Relaxed structures: I41md NbAs(001) on Fm-3m CdO(100)

1 cell of NbAs(001) on 1 of CdO(100), with [100] along [011]; the film is strained by −3.6% and −3.6% in the plane and +4.1% along its normal. The learned potential PET-MAD placed the film on the substrate, for up to three pairs of terminations. DFT then relaxed up to 6 Å on each side of the interface, with the rest of the substrate held and the rest of the film rigid, and the same atoms of each slab alone.

The interface (4 As, 10 Cd, 4 Nb and 10 O atoms), relaxed in r2SCAN+rVV10:
28
Lattice="3.3274 0 0 0 3.3274 0 0 0 48" pbc="T T F"
Cd 1.665 1.662 7.283
O 0 3.326 7.276
O 1.66 1.662 9.62
Cd 3.325 3.325 9.607
O 0 0 11.948
Cd 1.664 1.664 11.948
Cd 0 0 14.3
O 1.664 1.664 14.3
O 0 0 16.653
Cd 1.664 1.664 16.653
Cd 0 0 19.006
O 1.664 1.664 19.006
O 0 0 21.359
Cd 1.664 1.664 21.359
Cd 0 0 23.712
O 1.664 1.664 23.712
Cd 1.663 1.665 26.013
O 3.327 0.002 26.149
Cd 3.327 0.003 28.436
O 1.663 1.666 28.423
Nb 1.663 1.667 30.557
As 3.326 0.004 31.643
Nb 1.663 0.005 33.629
As 3.326 1.669 34.684
Nb 3.327 0.005 36.676
As 1.663 1.667 37.724
Nb 0.002 1.664 39.721
As 1.662 0 40.747

The strained slab of I41md NbAs(001) alone (4 As and 4 Nb atoms), relaxed in r2SCAN+rVV10:
8
Lattice="3.3274 0 0 0 3.3274 0 0 0 23.04" pbc="T T F"
Nb 1.663 1.675 6.446
As 3.327 0.011 7.394
Nb 1.663 0.011 9.384
As 0 1.675 10.448
Nb 0 0.012 12.437
As 1.664 1.674 13.485
Nb 0.003 1.671 15.482
As 1.663 0.007 16.509
